Relaxed point defects in CdPbS2 (R-3m)

Each is one defect in a periodic cell, named by the atoms that it adds and removes. Nearby atoms may have rearranged, and its site needn't be the most stable one. Unless it was free, the lattice is the bulk crystal's, which may come from another functional.

One S vacancy (Cd12Pb12S23, charge +2), relaxed in r2SCAN+rVV10:
47
Lattice="-8.0311 2.3184 -6.577 -2.0078 -8.1143 -6.577 -10.0388 1.1592 6.577" pbc="T T T"
Pb -10.032 -3.535 -9.894
S -12.09 -2.319 -8.087
S -6.053 -5.809 -8.041
S -8.05 -2.311 -8.049
Cd -16.067 -4.614 -6.602
Cd -10.04 -1.191 -6.594
Cd -12.22 -4.562 -6.459
Cd -7.871 -4.553 -6.478
S -8.141 -6.938 -5.294
S -10.061 -3.607 -5.328
S -4.017 -6.972 -5.135
S -18.041 -3.46 -5.106
S -14.09 -3.389 -5.057
S -5.942 -3.431 -5.123
S -8.043 -0.001 -5.139
S -11.894 0.083 -5.037
Pb -10.002 1.178 -3.375
Pb -14.07 -5.797 -3.253
Pb -10.039 -5.793 -3.324
Pb -6.012 -5.788 -3.305
Pb -12.034 -2.324 -3.272
Pb -8.023 -2.31 -3.304
Pb -14.053 1.175 -3.277
Pb -6.069 1.189 -3.325
Pb -16.094 -2.341 -3.241
Pb -3.991 -2.301 -3.242
S -8.063 -4.65 -1.52
S -12.054 -4.619 -1.473
S -6.061 -1.183 -1.512
S -1.995 -1.145 -1.481
S -16.049 2.317 -1.478
S -9.976 -1.164 -1.44
S -13.934 -1.097 -1.434
S -12.02 2.385 -1.446
Cd -6.061 -3.498 -0.062
Cd -11.988 0.042 -0.073
Cd -12.04 -6.952 -0.023
Cd -14.04 -3.486 -0.013
Cd -10.027 -3.491 -0.025
Cd -16.058 0.02 -0.018
Cd -4.039 0.009 -0.017
Cd -8.056 -0.186 0.127
S -10.078 1.144 1.376
S -7.969 -2.401 1.517
S -12.041 -2.513 1.595
S -14.212 1.259 1.584
Pb -10.049 -1.167 3.325

One Cd vacancy (Cd11Pb12S24, charge -2), relaxed in r2SCAN+rVV10:
47
Lattice="-8.0311 2.3184 -6.577 -2.0078 -8.1143 -6.577 -10.0388 1.1592 6.577" pbc="T T T"
Pb -10.041 -3.509 -9.95
S -6.011 -5.826 -8.052
S -12.075 -2.315 -8.075
S -8.051 -2.292 -8.051
S -10.022 -5.78 -8.048
Cd -8.059 -4.658 -6.578
Cd -16.063 -4.64 -6.564
Cd -12.042 -4.636 -6.58
Cd -10.026 -1.161 -6.597
S -6.085 -3.52 -5.207
S -11.964 0.038 -5.224
S -8.073 -6.99 -5.12
S -4.099 -6.897 -5.054
S -14.032 -3.451 -5.093
S -10.084 -3.503 -5.119
S -8.02 -0.103 -5.06
S -17.992 -3.438 -4.997
Pb -10.012 1.172 -3.39
Pb -6.048 1.171 -3.371
Pb -6.019 -5.791 -3.337
Pb -16.081 -2.333 -3.322
Pb -8.022 -2.321 -3.338
Pb -3.989 -2.303 -3.264
Pb -14.02 -5.803 -3.214
Pb -10.057 -5.804 -3.191
Pb -12.045 -2.316 -3.245
Pb -14.05 1.158 -3.246
S -2.076 -1.195 -1.586
S -12.05 -4.531 -1.526
S -6.037 -1.183 -1.492
S -9.983 -1.133 -1.466
S -15.969 2.262 -1.532
S -12 2.359 -1.464
S -8.108 -4.675 -1.36
S -13.981 -1.111 -1.385
Cd -14.041 -3.491 -0.002
Cd -10.044 -3.478 0.016
Cd -6.017 -3.477 -0.004
Cd -16.064 0.016 -0.003
Cd -12.01 0.021 -0.004
Cd -8.026 0.001 -0.003
Cd -4.007 0.007 -0.016
S -12.018 -2.339 1.466
S -7.993 -2.322 1.486
S -10.048 1.147 1.46
S -14.054 1.192 1.468
Pb -10.027 -1.127 3.365

One Pb vacancy (Cd12Pb11S24, charge -2), relaxed in r2SCAN+rVV10:
47
Lattice="-8.0311 2.3184 -6.577 -2.0078 -8.1143 -6.577 -10.0388 1.1592 6.577" pbc="T T T"
Pb -10.046 -3.461 -9.871
S -10.061 -5.807 -8.092
S -6.008 -5.78 -8.093
S -12.072 -2.345 -8.103
S -8.009 -2.32 -8.091
Cd -8.052 -4.655 -6.553
Cd -16.09 -4.622 -6.617
Cd -14.075 -1.178 -6.574
Cd -10.059 -1.207 -6.552
Cd -12.018 -4.662 -6.546
S -8.019 -6.968 -5.185
S -10.039 -3.476 -5.178
S -5.972 -3.459 -5.2
S -4.028 -6.984 -5.073
S -18.041 -3.472 -5.076
S -14.038 -3.542 -5.088
S -12.122 -0.057 -5.112
S -8.053 -0.006 -5.073
Pb -13.954 -5.813 -3.3
Pb -6.122 -5.791 -3.283
Pb -11.982 -2.429 -3.294
Pb -8.075 -2.419 -3.282
Pb -16.05 -2.319 -3.269
Pb -4.01 -2.318 -3.294
Pb -10.054 1.146 -3.316
Pb -6.004 1.137 -3.293
Pb -14.112 1.265 -3.293
S -9.997 -1.204 -1.507
S -6.056 -1.175 -1.522
S -13.972 -1.106 -1.479
S -12.064 2.376 -1.5
S -12.054 -4.629 -1.404
S -7.98 -4.606 -1.378
S -2.057 -1.185 -1.391
S -16.054 2.309 -1.412
Cd -12.021 -6.946 -0.032
Cd -14.005 -3.482 -0.031
Cd -10.034 -3.514 -0.038
Cd -16.038 0.042 -0.032
Cd -12.024 0.009 -0.01
Cd -8.027 0.03 0.027
Cd -4.06 -0.004 0.022
S -10.086 1.117 1.365
S -12.008 -2.309 1.511
S -8.072 -2.282 1.497
S -14.023 1.176 1.513
Pb -9.998 -1.069 3.277

One interstitial S atom (Cd12Pb12S25, charge -2), relaxed in r2SCAN+rVV10:
49
Lattice="-8.0311 2.3184 -6.577 -2.0078 -8.1143 -6.577 -10.0388 1.1592 6.577" pbc="T T T"
Pb -10.036 -3.558 -9.835
S -12.034 -2.356 -8.055
S -6.033 -5.709 -7.97
S -7.969 -2.364 -7.969
S -10.207 -5.88 -7.943
Cd -12.067 -4.636 -6.585
Cd -8.011 -4.632 -6.569
Cd -10.03 -1.165 -6.639
Cd -16.043 -4.619 -6.531
S -8.071 -6.88 -5.185
S -18.278 -3.605 -5.215
S -9.974 -3.564 -5.186
S -14.015 -3.5 -5.209
S -11.991 0.024 -5.24
S -4.051 -6.888 -5.076
S -7.992 -0.066 -5.076
S -6.333 -3.679 -4.633
Pb -16.172 -2.382 -3.468
Pb -4.031 -2.323 -3.452
Pb -11.951 -2.32 -3.387
Pb -14.013 1.227 -3.378
Pb -9.977 -5.759 -3.31
Pb -6.095 1.205 -3.253
Pb -6.06 -5.889 -3.198
Pb -13.983 -5.683 -3.216
Pb -8.114 -2.311 -3.211
Pb -10.079 1.138 -3.188
S -14.126 -1.22 -2.425
S -6.05 -1.125 -1.474
S -8.043 -4.641 -1.384
S -11.945 -4.464 -1.394
S -10.191 -1.085 -1.379
S -1.905 -1.093 -1.438
S -12.066 2.132 -1.372
S -15.869 2.33 -1.405
Cd -14.025 -3.61 -0.06
Cd -4.015 0.012 -0.058
Cd -16.179 0.112 -0.069
Cd -10.011 -3.47 0.046
Cd -5.974 -3.448 -0.035
Cd -8.04 -0.015 -0.009
Cd -11.963 0.036 0.132
S -14.119 -1.173 0.438
S -8.03 -2.283 1.374
S -10.062 1.138 1.62
S -11.702 -2.465 1.859
S -14.01 1.547 1.877
Pb -9.916 -1.158 3.358
Cd -10.074 1.146 6.528

One interstitial S atom (Cd12Pb12S25, charge -1, atomic moments summing to 0.6 μB), loosely relaxed in r2SCAN+rVV10:
49
Lattice="-8.0311 2.3184 -6.577 -2.0078 -8.1143 -6.577 -10.0388 1.1592 6.577" pbc="T T T"
Pb -10.04 -3.532 -9.83
S -12.04 -2.303 -8.076
S -10.182 -5.864 -7.969
S -6.022 -5.718 -7.976
S -7.974 -2.352 -7.979
Cd -3.974 -4.856 -6.568
Cd -12.055 -4.618 -6.58
Cd -8.007 -4.629 -6.578
Cd -14.015 -1.137 -6.574
Cd -10.053 -1.15 -6.621
Cd -6.21 -0.993 -6.586
Cd -16.047 -4.616 -6.52
S -8.05 -6.883 -5.195
S -18.254 -3.591 -5.185
S -14.012 -3.498 -5.164
S -9.967 -3.542 -5.195
S -12.02 0.008 -5.19
S -4.051 -6.936 -5.053
S -8.032 -0.043 -5.051
S -6.268 -3.64 -4.686
Pb -4.039 -2.329 -3.48
Pb -16.206 -2.401 -3.424
Pb -11.9 -2.344 -3.368
Pb -14.007 1.284 -3.363
Pb -9.965 -5.752 -3.309
Pb -6.06 -5.857 -3.2
Pb -14.011 -5.714 -3.236
Pb -8.088 -2.328 -3.212
Pb -10.101 1.127 -3.163
Pb -6.07 1.189 -3.249
S -14.096 -1.202 -2.381
S -6.01 -1.159 -1.495
S -8.026 -4.631 -1.37
S -11.957 -4.508 -1.398
S -1.952 -1.121 -1.438
S -15.913 2.343 -1.411
S -10.163 -1.095 -1.35
S -12.063 2.16 -1.341
Cd -8.018 -0.014 -0.005
Cd -4.014 -0.017 -0.04
Cd -0.043 -0.017 -0.04
Cd -10.011 -3.475 0.056
S -14.142 -1.185 0.058
Cd -11.925 0.058 0.204
S -8.027 -2.284 1.418
S -10.021 1.163 1.627
S -11.773 -2.429 1.787
S -14.013 1.463 1.806
Pb -9.953 -1.163 3.336

One interstitial Cd atom (Cd13Pb12S24, charge +2), loosely relaxed in r2SCAN+rVV10:
49
Lattice="-8.0311 2.3184 -6.577 -2.0078 -8.1143 -6.577 -10.0388 1.1592 6.577" pbc="T T T"
Pb -10.078 -3.569 -9.819
S -10.06 -5.897 -8.059
S -14.051 -5.619 -8.058
S -8.116 -2.31 -8.069
S -6.02 -5.828 -8.017
S -12.057 -2.343 -7.988
Cd -3.945 -5.149 -6.663
Cd -8.042 -4.665 -6.664
Cd -6.418 -0.983 -6.657
Cd -16.086 -4.609 -6.586
Cd -20.025 -4.648 -6.536
Cd -12.014 -4.624 -6.512
Cd -14.11 -1.22 -6.455
Cd -10.066 -1.201 -6.479
S -6.108 -3.414 -5.154
S -8.012 -6.909 -5.147
S -9.954 -3.552 -5.149
S -18.085 -3.536 -5.112
S -12.096 -0.073 -5.103
S -4.051 -7.085 -4.993
S -14.06 -3.529 -5.028
S -8.107 0.028 -4.987
Pb -14.048 -5.853 -3.293
Pb -9.936 -5.783 -3.307
Pb -6.021 -5.731 -3.322
Pb -16.095 -2.361 -3.275
Pb -11.989 -2.388 -3.323
Pb -6.035 1.121 -3.265
Pb -14.064 1.224 -3.327
Pb -8.02 -2.334 -3.247
Pb -10.102 1.094 -3.23
Pb -3.979 -2.315 -2.809
S -13.972 -1.137 -1.773
S -11.988 -4.719 -1.511
S -16.099 2.297 -1.498
S -8.01 -4.626 -1.415
S -10.012 -1.205 -1.377
S -6.035 -1.194 -1.409
S -1.994 -1.162 -1.325
Cd -11.697 0.326 -0.187
Cd -10.014 -3.529 0.013
Cd -8.012 -0.024 0.073
Cd -4.05 -0.049 0.089
Cd -13.988 -1.201 0.687
S -14.026 1.194 1.409
S -12.042 -2.528 1.475
S -8.06 -2.317 1.543
S -9.979 1.2 1.531
Pb -10.083 -1.18 3.273

One interstitial Pb atom (Cd12Pb13S24, charge +2), relaxed in r2SCAN+rVV10:
49
Lattice="-8.0311 2.3184 -6.577 -2.0078 -8.1143 -6.577 -10.0388 1.1592 6.577" pbc="T T T"
Cd -9.936 -5.748 -12.891
Pb -10.147 -3.447 -9.919
S -12.229 -2.623 -8.17
S -10.086 -5.828 -8.089
S -6.004 -5.846 -8.094
S -8.26 -2.261 -8.112
Cd -8.125 -4.682 -6.943
Cd -16.019 -4.576 -6.674
Cd -12.094 -4.694 -6.581
Cd -9.746 -1.339 -6.236
S -11.855 0.046 -5.679
S -18.021 -3.45 -5.167
S -4.026 -6.902 -5.142
S -6.657 -3.893 -5.108
S -14.101 -3.336 -5.123
S -7.793 -0.052 -5.136
S -10.33 -3.451 -4.974
Pb -4.474 -2.346 -4.798
Pb -10.028 -5.789 -3.355
Pb -13.924 -5.682 -3.36
Pb -16.098 -2.32 -3.412
Pb -13.985 1.023 -3.369
Pb -6.149 -5.917 -3.311
Pb -8.086 -2.384 -3.255
Pb -12.123 -2.184 -3.319
Pb -5.912 1.127 -3.327
Pb -10.002 1.159 -3.249
Pb -3.576 -2.304 -1.898
S -15.783 2.306 -1.726
S -11.883 -4.359 -1.63
S -6.09 -1.168 -1.597
S -8.035 -4.649 -1.499
S -10.053 -1.081 -1.472
S -1.397 -0.748 -1.54
S -11.996 2.177 -1.535
S -14.257 -1.212 -1.012
Cd -16.347 0.202 -0.445
Cd -13.933 -3.736 -0.221
Cd -8.069 -0.04 -0.057
Cd -6.108 -3.505 -0.047
Cd -9.998 -3.446 -0.041
Cd -11.969 0.03 -0.035
Cd -4.1 0.25 0.121
S -8.021 -2.392 1.403
S -10.02 1.182 1.421
S -11.989 -2.325 1.476
S -6.173 0.87 1.503
S -13.877 1.458 1.481
Pb -9.998 -1.084 3.163

S in place of one Cd atom (Cd11Pb12S25, charge +2), loosely relaxed in r2SCAN+rVV10:
48
Lattice="-8.0311 2.3184 -6.577 -2.0078 -8.1143 -6.577 -10.0388 1.1592 6.577" pbc="T T T"
Pb -9.945 -3.462 -9.864
S -10.059 -5.838 -8.081
S -12.001 -2.341 -8.09
S -8.043 -2.294 -7.993
S -6.01 -5.736 -7.944
S -2.586 -7.817 -6.729
Cd -16.127 -4.669 -6.61
Cd -8.057 -4.669 -6.635
Cd -12.017 -4.638 -6.6
Cd -6.092 -1.098 -6.599
Cd -9.996 -1.276 -6.487
S -3.938 -7.073 -5.251
S -8.069 -6.928 -5.074
S -9.971 -3.574 -5.136
S -17.949 -3.427 -5.121
S -11.978 -0.162 -5.132
S -14.001 -3.462 -5.04
S -8.049 -0.065 -4.978
S -5.899 -3.392 -4.947
Pb -14.178 -5.767 -3.496
Pb -6.08 1.177 -3.393
Pb -10.039 -5.841 -3.285
Pb -16.055 -2.327 -3.33
Pb -12.059 -2.315 -3.326
Pb -8.055 -2.332 -3.315
Pb -3.991 -2.327 -3.323
Pb -6.02 -5.796 -3.199
Pb -10.029 1.072 -3.219
Pb -14.03 1.198 -3.239
S -16.038 2.238 -1.602
S -7.885 -4.725 -1.475
S -5.971 -1.177 -1.493
S -13.95 -1.112 -1.539
S -9.986 -1.199 -1.404
S -12.052 2.36 -1.375
S -12.217 -4.919 -1.332
S -1.85 -0.912 -1.248
Cd -5.978 -3.464 -0.038
Cd -14.161 -3.285 -0.049
Cd -12.029 -0.028 -0.006
Cd -8.009 0.008 -0.013
Cd -4.211 0.06 -0.017
Cd -9.958 -3.466 0.093
S -12.082 -2.423 1.366
S -14.108 1.101 1.398
S -8.004 -2.292 1.499
S -10.052 1.176 1.52
Pb -9.978 -1.166 3.249

S in place of one Cd atom (Cd11Pb12S25, charge +1, atomic moments summing to 0.7 μB), relaxed in r2SCAN+rVV10:
48
Lattice="-8.0311 2.3184 -6.577 -2.0078 -8.1143 -6.577 -10.0388 1.1592 6.577" pbc="T T T"
Pb -9.954 -3.473 -9.861
S -10.061 -5.812 -8.064
S -12.051 -2.33 -8.064
S -6.011 -5.777 -7.985
S -8.056 -2.329 -8
Cd -16.104 -4.683 -6.552
Cd -12.04 -4.652 -6.587
Cd -8.06 -4.663 -6.595
Cd -6.026 -1.14 -6.571
Cd -10.032 -1.254 -6.507
S -3.888 -7.059 -5.349
S -11.972 0.084 -5.277
S -8.075 -6.916 -5.093
S -14.025 -3.493 -5.057
S -10.048 -3.549 -5.109
S -17.986 -3.404 -5.089
S -5.89 -3.456 -4.999
S -8.026 -0.219 -4.933
Pb -6.066 1.162 -3.375
Pb -14.036 -5.719 -3.325
Pb -8.056 -2.396 -3.285
Pb -16.069 -2.333 -3.332
Pb -4.032 -2.345 -3.333
Pb -12.054 -2.228 -3.316
Pb -10.028 1.099 -3.259
Pb -10.084 -5.815 -3.2
Pb -6.041 -5.835 -3.193
Pb -14.047 1.173 -3.242
S -12.015 -4.39 -1.648
S -16.022 2.219 -1.551
S -6.044 -1.171 -1.535
S -9.993 -1.127 -1.457
S -7.884 -4.789 -1.448
S -14.008 -1.081 -1.449
S -12.039 2.308 -1.431
S -1.841 -1.037 -1.271
Cd -14.042 -3.39 -0.092
Cd -10.063 -3.492 0.001
Cd -5.985 -3.46 -0.005
Cd -12.034 -0.019 0.027
Cd -8.026 0.015 -0.002
Cd -4.242 0.042 -0.025
S -0.612 0.007 -0.021
S -12.069 -2.367 1.442
S -8.041 -2.331 1.441
S -14.057 1.167 1.478
S -10.05 1.151 1.517
Pb -9.954 -1.18 3.257

S in place of one Pb atom (Cd12Pb11S25, charge +2), relaxed in r2SCAN+rVV10:
48
Lattice="-8.0311 2.3184 -6.577 -2.0078 -8.1143 -6.577 -10.0388 1.1592 6.577" pbc="T T T"
Pb -10.048 -3.519 -9.885
S -12.03 -2.246 -8.152
S -7.989 -2.271 -8.099
S -10.025 -5.804 -8.009
S -6.103 -5.839 -7.883
Cd -2.059 -8.041 -6.571
Cd -4.046 -4.721 -6.565
Cd -8.085 -4.552 -6.597
Cd -15.95 -4.543 -6.574
Cd -11.954 -4.506 -6.602
Cd -9.985 -1.136 -6.561
Cd -6.05 -1.324 -6.471
S -18.072 -3.476 -5.247
S -10.021 -3.366 -5.158
S -12.062 0.051 -5.152
S -7.935 0.062 -5.219
S -13.951 -3.465 -5.051
S -4.069 -7.019 -5.034
S -6.081 -3.563 -5.01
S -8.482 -6.796 -4.819
S -10.053 -6.289 -3.532
Pb -16.096 -2.365 -3.344
Pb -11.973 -2.427 -3.301
Pb -8.076 -2.397 -3.268
Pb -4 -2.291 -3.322
Pb -13.973 1.012 -3.286
Pb -10.021 1.124 -3.263
Pb -6.018 1.153 -3.319
Pb -14.081 -5.731 -3.204
Pb -6.026 -5.818 -3.146
S -12.16 -4.608 -1.499
S -14.183 -1.188 -1.513
S -1.922 -1.2 -1.508
S -7.942 -4.569 -1.417
S -5.997 -1.069 -1.438
S -10.086 -1.136 -1.256
S -11.869 2.278 -1.293
Cd -10.052 -3.54 -0.089
Cd -12.236 -0.104 -0.107
Cd -8.014 -0.087 -0.099
Cd -3.865 -0.101 -0.118
Cd -6.003 -3.456 -0.011
S -14.125 1.218 1.27
S -12.112 -2.321 1.46
S -7.956 -2.316 1.568
S -9.668 1.391 1.831
Pb -10.087 -1.302 3.215
S -8.03 0.447 4.635

S in place of one Pb atom (Cd12Pb11S25, charge +1, atomic moments summing to 0.7 μB), relaxed in r2SCAN+rVV10:
48
Lattice="-8.0311 2.3184 -6.577 -2.0078 -8.1143 -6.577 -10.0388 1.1592 6.577" pbc="T T T"
Pb -10.04 -3.479 -9.9
S -8.032 -2.281 -8.16
S -10.055 -5.818 -8.07
S -12.106 -2.318 -8.147
S -6.083 -5.797 -7.889
Cd -3.981 -4.699 -6.564
Cd -16.08 -4.626 -6.638
Cd -11.997 -4.53 -6.623
Cd -8.073 -4.535 -6.628
Cd -10.022 -1.085 -6.578
Cd -6.016 -1.178 -6.541
S -9.998 -3.293 -5.284
S -4.07 -7.03 -5.091
S -18.059 -3.471 -5.143
S -6.038 -3.444 -5.085
S -12.131 0.028 -5.124
S -13.98 -3.521 -5.013
S -8.005 0.004 -5.019
S -8.511 -6.731 -4.942
S -10.092 -6.15 -3.771
Pb -3.971 -2.297 -3.35
Pb -11.988 -2.419 -3.334
Pb -8.081 -2.405 -3.333
Pb -16.077 -2.337 -3.346
Pb -10.05 1.133 -3.297
Pb -6.021 1.155 -3.302
Pb -6.044 -5.796 -3.195
Pb -14.073 -5.708 -3.2
Pb -14.076 1.137 -3.223
S -14.083 -1.189 -1.558
S -12.078 -4.619 -1.451
S -1.921 -1.221 -1.463
S -7.955 -4.626 -1.382
S -5.969 -1.096 -1.432
S -16.064 2.171 -1.364
S -10.072 -1.118 -1.294
S -11.977 2.31 -1.331
Cd -10.029 -3.525 -0.078
Cd -12.192 -0.097 -0.113
Cd -8.001 -0.093 -0.144
Cd -3.871 -0.098 -0.104
Cd -11.994 -6.936 -0.042
Cd -6.03 -3.471 -0.007
S -12.047 -2.306 1.495
S -8.002 -2.296 1.549
S -13.945 1.162 1.462
S -9.735 1.426 1.733
Pb -9.976 -1.173 3.301

Cd in place of one S atom (Cd13Pb12S23, charge -2), relaxed in r2SCAN+rVV10:
48
Lattice="-8.0311 2.3184 -6.577 -2.0078 -8.1143 -6.577 -10.0388 1.1592 6.577" pbc="T T T"
Pb -10.117 -3.519 -9.597
S -5.886 -5.794 -8.19
S -7.958 -2.191 -8.188
S -11.963 -2.029 -8.03
Cd -10.02 -5.8 -7.703
Cd -12.25 -4.557 -6.811
Cd -7.879 -4.545 -6.666
Cd -20.047 -4.618 -6.552
Cd -16.185 -4.609 -6.564
Cd -14.023 -1.139 -6.544
Cd -10.009 -1.073 -6.533
S -14.13 -3.534 -5.364
S -3.991 -6.943 -5.202
S -8.002 -0.005 -5.191
S -6.085 -3.539 -5.061
S -7.905 -7.048 -4.955
S -18.074 -3.47 -4.998
S -10.075 -3.336 -4.97
S -12.019 0.03 -5.011
Pb -13.995 -5.802 -3.377
Pb -10.01 -5.785 -3.419
Pb -6.045 -5.867 -3.294
Pb -16.063 -2.314 -3.267
Pb -12.124 -2.335 -3.308
Pb -8.094 -2.314 -3.302
Pb -3.966 -2.293 -3.34
Pb -14.109 1.1 -3.302
Pb -6.079 1.123 -3.055
Pb -9.991 1.189 -3.084
S -8.032 -4.648 -1.623
S -10.273 -1.243 -1.623
S -1.936 -1.119 -1.559
S -12.241 2.131 -1.61
S -11.966 -4.641 -1.48
S -5.746 -1.217 -1.488
S -16.04 2.413 -1.461
S -14.129 -1.185 -1.23
Cd -8.06 -0.224 -0.23
Cd -10.076 -3.594 0.003
Cd -13.988 -3.501 0.039
Cd -3.935 -0.016 0.035
Cd -16.055 0.07 0.037
Cd -12.101 -0.042 0.062
S -8.105 -2.371 1.213
S -10.06 1.149 1.326
S -11.938 -2.398 1.533
S -14.101 1.3 1.567
Pb -10.014 -1.103 3.205

Cd in place of one S atom (Cd13Pb12S23, charge -4), relaxed in r2SCAN+rVV10:
48
Lattice="-8.0311 2.3184 -6.577 -2.0078 -8.1143 -6.577 -10.0388 1.1592 6.577" pbc="T T T"
Pb -10.091 -3.6 -9.728
S -5.931 -5.742 -8.112
S -7.942 -2.26 -8.114
S -11.963 -2.075 -8.001
Cd -10.033 -5.803 -7.861
Cd -12.121 -4.629 -6.653
Cd -16.135 -4.655 -6.62
Cd -7.986 -4.603 -6.568
Cd -14.036 -1.142 -6.561
Cd -10.009 -1.113 -6.56
S -14.123 -3.558 -5.325
S -3.99 -6.936 -5.244
S -7.999 0.002 -5.232
S -18.082 -3.475 -5.106
S -6.065 -3.506 -5.055
S -12.114 -0.021 -5.075
S -7.822 -7.004 -4.89
S -9.99 -3.269 -4.892
Pb -14.097 -5.813 -3.367
Pb -10.043 -5.797 -3.449
Pb -16.072 -2.321 -3.266
Pb -12.101 -2.298 -3.32
Pb -4.005 -2.32 -3.285
Pb -14.068 1.112 -3.315
Pb -5.963 -5.849 -3.234
Pb -8.046 -2.246 -3.235
Pb -9.893 1.238 -3.249
Pb -6.141 1.197 -3.18
S -8.006 -4.628 -1.597
S -10.239 -1.204 -1.631
S -12.195 2.172 -1.631
S -11.976 -4.666 -1.547
S -5.782 -1.179 -1.462
S -1.96 -1.133 -1.529
S -16.067 2.413 -1.527
S -14.166 -1.211 -1.387
Cd -10.088 -3.533 -0.057
Cd -8.069 -0.079 -0.071
Cd -12.01 -6.927 -0.038
Cd -14.018 -3.47 0.013
Cd -16.043 0.032 0.011
Cd -12.082 -0.021 -0.012
Cd -3.97 0.011 0.006
S -8.125 -2.355 1.251
S -11.973 -2.289 1.34
S -13.99 1.19 1.353
S -10.154 1.092 1.563
Pb -10.082 -1.183 3.212

Cd in place of one S atom (Cd13Pb12S23, charge -1, atomic moments summing to 0.5 μB), relaxed in r2SCAN+rVV10:
48
Lattice="-8.0311 2.3184 -6.577 -2.0078 -8.1143 -6.577 -10.0388 1.1592 6.577" pbc="T T T"
Pb -10.139 -3.496 -9.7
S -5.946 -5.813 -8.147
S -7.989 -2.292 -8.129
S -11.992 -2.019 -8.033
Cd -10.068 -5.796 -7.716
Cd -12.258 -4.513 -6.788
Cd -20.055 -4.622 -6.556
Cd -16.166 -4.605 -6.578
Cd -7.841 -4.575 -6.588
Cd -10.006 -1.102 -6.551
S -14.113 -3.504 -5.292
S -3.997 -6.956 -5.189
S -8.014 -0.017 -5.18
S -6.007 -3.512 -5.079
S -7.911 -6.965 -4.989
S -18.087 -3.471 -5.014
S -9.994 -3.403 -5.042
S -11.979 0.066 -4.994
Pb -14.011 -5.809 -3.37
Pb -10.02 -5.794 -3.393
Pb -6.031 -5.846 -3.287
Pb -16.082 -2.333 -3.275
Pb -12.055 -2.343 -3.32
Pb -8.065 -2.326 -3.318
Pb -3.956 -2.259 -3.304
Pb -14.099 1.131 -3.298
Pb -10.037 1.189 -3.174
Pb -6.086 1.132 -3.137
S -8.042 -4.661 -1.589
S -10.182 -1.22 -1.596
S -12.228 2.17 -1.585
S -11.998 -4.629 -1.478
S -5.814 -1.216 -1.466
S -1.943 -1.121 -1.531
S -16.065 2.386 -1.461
S -14.086 -1.168 -1.328
Cd -8.009 -0.213 -0.123
Cd -10.075 -3.565 -0.016
Cd -14 -3.494 0.011
Cd -6.021 -3.467 0.005
Cd -12.083 -0.037 0.028
Cd -3.962 -0.004 0.012
Cd -16.046 0.051 0.014
S -8.097 -2.398 1.286
S -10.067 1.109 1.361
S -11.978 -2.415 1.531
S -14.122 1.306 1.549
Pb -10.036 -1.135 3.234

Cd in place of one S atom (Cd13Pb12S23, charge -3, atomic moments summing to 0.5 μB), loosely relaxed in r2SCAN+rVV10:
48
Lattice="-8.0311 2.3184 -6.577 -2.0078 -8.1143 -6.577 -10.0388 1.1592 6.577" pbc="T T T"
Pb -10.107 -3.577 -9.678
S -5.916 -5.777 -8.166
S -7.962 -2.23 -8.162
S -11.973 -2.06 -8.029
Cd -10.021 -5.789 -7.821
Cd -12.168 -4.591 -6.727
Cd -16.15 -4.633 -6.604
Cd -7.949 -4.583 -6.602
Cd -10.011 -1.101 -6.564
Cd -14.027 -1.141 -6.548
S -14.117 -3.55 -5.34
S -4.001 -6.939 -5.229
S -8.006 -0.008 -5.218
S -18.079 -3.474 -5.07
S -6.077 -3.522 -5.063
S -12.057 0.01 -5.053
S -7.866 -7.026 -4.934
S -10.032 -3.301 -4.941
Pb -14.039 -5.808 -3.371
Pb -10.023 -5.786 -3.439
Pb -6.01 -5.864 -3.262
Pb -16.081 -2.325 -3.272
Pb -12.098 -2.309 -3.316
Pb -8.081 -2.279 -3.267
Pb -3.979 -2.305 -3.317
Pb -14.075 1.117 -3.311
Pb -9.926 1.226 -3.176
Pb -6.132 1.169 -3.124
S -8.017 -4.635 -1.606
S -10.249 -1.211 -1.629
S -12.205 2.157 -1.622
S -11.975 -4.652 -1.519
S -5.773 -1.205 -1.485
S -1.946 -1.124 -1.539
S -16.054 2.41 -1.503
S -14.149 -1.199 -1.329
Cd -8.058 -0.131 -0.152
Cd -12.012 -6.929 -0.009
Cd -10.077 -3.553 -0.04
Cd -14.014 -3.485 0.015
Cd -16.055 0.042 0.015
Cd -12.098 -0.027 0.029
Cd -3.96 0.002 0.003
S -8.113 -2.348 1.233
S -11.955 -2.342 1.416
S -10.091 1.128 1.438
S -14.043 1.244 1.444
Pb -10.05 -1.136 3.209

Pb in place of one S atom (Cd12Pb13S23, charge -2), relaxed in r2SCAN+rVV10:
48
Lattice="-8.0311 2.3184 -6.577 -2.0078 -8.1143 -6.577 -10.0388 1.1592 6.577" pbc="T T T"
Pb -10.061 -3.5 -9.857
S -5.954 -5.757 -8.073
S -7.966 -2.283 -8.07
S -11.994 -2.152 -8.024
Pb -10.015 -5.781 -7.803
Cd -16.117 -4.646 -6.619
Cd -12.209 -4.583 -6.577
Cd -10.03 -1.143 -6.561
Cd -7.867 -4.542 -6.504
S -4.007 -6.933 -5.187
S -14.127 -3.534 -5.244
S -8.002 -0.018 -5.182
S -18.101 -3.491 -5.089
S -12.111 -0.032 -5.098
S -6.009 -3.477 -5.041
S -7.879 -7.003 -4.945
S -10.011 -3.319 -4.941
Pb -10.04 -5.798 -3.393
Pb -14.073 -5.817 -3.322
Pb -5.996 -5.832 -3.259
Pb -12.072 -2.302 -3.298
Pb -8.048 -2.281 -3.259
Pb -3.986 -2.303 -3.261
Pb -14.055 1.131 -3.3
Pb -9.995 1.182 -3.306
Pb -6.049 1.156 -3.286
Pb -16.087 -2.33 -3.225
S -10.177 -1.182 -1.593
S -12.14 2.21 -1.595
S -11.998 -4.667 -1.518
S -8.034 -4.644 -1.534
S -5.857 -1.183 -1.46
S -1.971 -1.14 -1.473
S -16.073 2.388 -1.507
S -14.143 -1.199 -1.405
Cd -12.025 -6.941 -0.012
Cd -14.002 -3.474 0
Cd -10.072 -3.523 -0.049
Cd -6.022 -3.477 -0.002
Cd -8.066 -0.17 -0.004
Cd -16.035 0.046 0
Cd -12.068 -0.014 -0.006
Cd -3.998 0.001 0.012
S -8.106 -2.366 1.328
S -11.985 -2.294 1.354
S -13.998 1.192 1.362
S -10.129 1.096 1.557
Pb -10.07 -1.166 3.257
